Relaxed surfaces of TaNiSi (Pnma)

Miller indices refer to the conventional cell with roughly a = 6.2 Å, b = 3.7 Å, c = 7.0 Å. A slab's termination, or an adsorbate's site, needn't be the most stable one. Unless it was free, the lattice is the bulk crystal's, which may come from another functional.

A (210) slab (20 Ni, 20 Si and 20 Ta atoms), relaxed in r2SCAN:
60
Lattice="7.0107 0 0 0 9.5924 0 0 0 25.8452" pbc="T T F"
Si 0.844 0.356 7.415
Si 2.662 5.152 7.415
Ta 2.151 2.607 7.86
Ta 1.354 7.404 7.86
Ni 0.459 4.652 8.164
Ni 3.046 9.448 8.164
Ni 6.588 2.126 8.344
Ni 3.928 6.922 8.344
Si 4.371 1.632 8.693
Ta 4.751 4.203 8.744
Si 6.145 6.428 8.693
Ta 5.765 9 8.744
Si 0.795 3.22 9.898
Si 2.711 8.016 9.898
Ta 1.246 0.62 10.077
Ta 2.26 5.416 10.077
Ni 3.06 2.666 10.428
Ni 0.445 7.462 10.428
Ni 3.971 0.152 10.669
Ni 6.545 4.948 10.669
Ta 5.742 2.159 11.035
Ta 4.774 6.955 11.035
Si 4.321 4.376 11.291
Si 6.195 9.173 11.291
Si 2.677 1.234 12.206
Si 0.828 6.031 12.206
Ta 1.236 3.44 12.441
Ta 2.269 8.236 12.441
Ni 0.471 0.722 12.8
Ni 3.034 5.518 12.8
Ni 3.977 2.898 13.045
Ni 6.539 7.694 13.045
Ta 4.741 0.18 13.404
Ta 5.775 4.976 13.404
Si 6.183 2.385 13.639
Si 4.333 7.181 13.639
Si 2.69 4.039 14.554
Si 0.815 8.836 14.554
Ta 2.237 1.461 14.81
Ta 1.268 6.257 14.81
Ni 0.465 3.468 15.176
Ni 3.04 8.264 15.176
Ni 6.566 0.954 15.417
Ni 3.951 5.75 15.417
Ta 4.751 2.999 15.768
Ta 5.765 7.795 15.768
Si 4.3 0.4 15.947
Si 6.216 5.196 15.947
Ta 2.259 4.212 17.101
Ta 1.246 9.008 17.101
Si 0.865 1.987 17.152
Si 2.64 6.784 17.152
Ni 3.082 1.494 17.501
Ni 0.423 6.29 17.501
Ni 6.551 3.764 17.682
Ni 3.965 8.56 17.682
Ta 5.656 1.012 17.986
Ta 4.86 5.808 17.986
Si 4.349 3.263 18.43
Si 6.167 8.06 18.43

A (112) slab (20 Ni, 20 Si and 20 Ta atoms), relaxed in r2SCAN:
60
Lattice="7.1868 0 0 -3.4426 9.4313 0 0 0 25.524" pbc="T T F"
Si 2.062 2.092 7.492
Si -0.742 4.491 7.451
Ni 0.612 6.305 7.653
Ta 4.058 3.736 7.983
Ta 2.579 8.507 8.069
Ni -1.975 9.414 8.098
Ni 4.097 1.101 8.182
Si 0.002 8.363 8.307
Ta -0.48 1.976 8.359
Si 2.735 5.937 8.374
Ta -1.993 6.628 8.439
Ni 1.323 4.042 8.591
Ni -1.097 4.349 9.787
Si 0.245 0.022 9.945
Si 4.769 2.456 10.031
Ta 2.226 1.762 10.146
Ta 0.727 6.401 10.165
Ni 3.385 7.263 10.345
Ni -1.167 8.426 10.442
Ta 1.417 9.297 10.535
Ta 3.366 4.573 10.658
Si 0.858 3.85 10.868
Si -1.79 6.273 10.988
Ni -0.432 1.963 11.055
Ni 4.163 2.264 12.178
Si 2.108 7.352 12.218
Si 2.9 0.379 12.269
Ta -3.064 9.071 12.497
Ta -1.166 4.272 12.562
Ni 1.513 5.2 12.668
Ni 4.103 6.341 12.856
Ta 1.493 2.471 13.027
Ta -0.404 7.269 12.962
Si 6.159 1.73 13.255
Si 3.508 4.189 13.306
Ni 1.453 9.277 13.346
Ni 2.305 0.147 14.469
Si 0.22 5.268 14.535
Si -2.428 7.692 14.656
Ta 2.251 6.968 14.866
Ta 4.199 2.245 14.989
Ni -0.404 3.115 15.082
Ni 2.231 4.278 15.179
Ta 6.833 0.348 15.378
Ta 4.889 5.14 15.359
Si 0.848 9.086 15.493
Si 1.627 2.088 15.579
Ni -0.474 7.192 15.737
Ni 4.294 7.499 16.933
Ta 0.423 4.913 17.085
Ta 2.352 0.134 17.165
Si 5.614 3.178 17.217
Si 2.882 5.605 17.15
Ni 4.962 1.009 17.342
Ni 0.404 2.128 17.426
Ta 3.037 3.034 17.455
Ta 1.558 7.806 17.541
Ni 5.005 5.236 17.871
Si 6.997 0.018 18.032
Si -0.829 7.05 18.073

A (013) slab (24 Ni, 24 Si and 24 Ta atoms), relaxed in r2SCAN:
72
Lattice="6.1803 0 0 0 13.0476 0 0 0 25.6188" pbc="T T F"
Si 1.456 1.459 7.518
Si 1.634 7.982 7.518
Ta 3.014 5.777 7.712
Ta 0.076 12.301 7.712
Ni 0.929 3.678 7.937
Si 4.807 3.948 7.892
Ni 2.161 10.201 7.937
Si 4.463 10.472 7.892
Ni 5.407 1.714 8.057
Ni 3.863 8.238 8.057
Ta 6.031 6.246 8.353
Ta 3.239 12.77 8.353
Ta 3.01 2.604 9.311
Ta 0.08 9.128 9.311
Si 1.705 4.944 9.691
Si 1.386 11.468 9.691
Ni 0.964 0.685 9.76
Ni 2.126 7.209 9.76
Si 4.842 0.851 10.034
Ni 4.029 5.108 9.973
Si 4.428 7.375 10.034
Ni 5.241 11.632 9.973
Ta 6.041 3.19 10.28
Ta 3.229 9.713 10.28
Ta 0.09 6.077 11.375
Ta 3 12.601 11.375
Si 1.745 1.877 11.602
Si 1.345 8.4 11.602
Ni 2.149 4.102 11.726
Ni 0.941 10.626 11.726
Ni 4.028 2.052 11.915
Ni 5.242 8.576 11.915
Si 4.448 4.299 12.058
Si 4.823 10.823 12.058
Ta 6.064 0.119 12.258
Ta 3.207 6.643 12.258
Ta 0.116 2.975 13.361
Ta 2.974 9.498 13.361
Si 1.357 5.319 13.561
Si 1.733 11.842 13.561
Ni 2.152 1.041 13.704
Ni 0.938 7.565 13.704
Ni 5.239 5.515 13.893
Ni 4.032 12.039 13.893
Si 4.435 1.217 14.017
Si 4.835 7.741 14.017
Ta 3.18 3.541 14.244
Ta 6.091 10.064 14.244
Ta 2.951 6.428 15.339
Ta 0.139 12.952 15.339
Si 1.338 2.243 15.584
Ni 0.939 4.509 15.646
Si 1.752 8.766 15.584
Ni 2.151 11.033 15.646
Ni 5.216 2.409 15.859
Si 4.795 4.673 15.928
Ni 4.054 8.932 15.859
Si 4.476 11.197 15.928
Ta 3.17 0.489 16.308
Ta 6.1 7.013 16.308
Ta 2.941 3.371 17.266
Ta 0.149 9.895 17.266
Ni 0.773 1.38 17.562
Ni 2.317 7.904 17.562
Si 1.717 5.669 17.727
Ni 4.019 5.94 17.681
Si 1.373 12.193 17.727
Ni 5.251 12.464 17.681
Ta 6.105 3.84 17.907
Ta 3.166 10.364 17.907
Si 4.724 1.635 18.101
Si 4.546 8.159 18.101

A (001) slab (8 Ni, 8 Si and 8 Ta atoms), relaxed in r2SCAN:
24
Lattice="3.668 0 0 0 6.1803 0 0 0 27.9349" pbc="T T F"
Ni 0.917 0.86 7.623
Si 0.917 4.702 7.704
Ta 2.751 2.939 8.282
Ta 2.751 5.995 9.125
Si 0.917 1.684 9.695
Ni 0.917 3.979 10.021
Ni 2.751 2.14 10.922
Si 2.751 4.448 11.268
Ta 0.917 0.09 11.725
Ta 0.917 3.184 12.736
Si 2.751 1.335 13.161
Ni 2.751 5.202 13.472
Ni 0.917 0.979 14.463
Si 0.917 4.846 14.774
Ta 2.751 2.996 15.199
Ta 2.751 6.091 16.21
Si 0.917 1.733 16.667
Ni 0.917 4.04 17.013
Ni 2.751 2.201 17.914
Si 2.751 4.496 18.24
Ta 0.917 0.185 18.81
Ta 0.917 3.241 19.653
Si 2.751 1.479 20.231
Ni 2.751 5.32 20.312
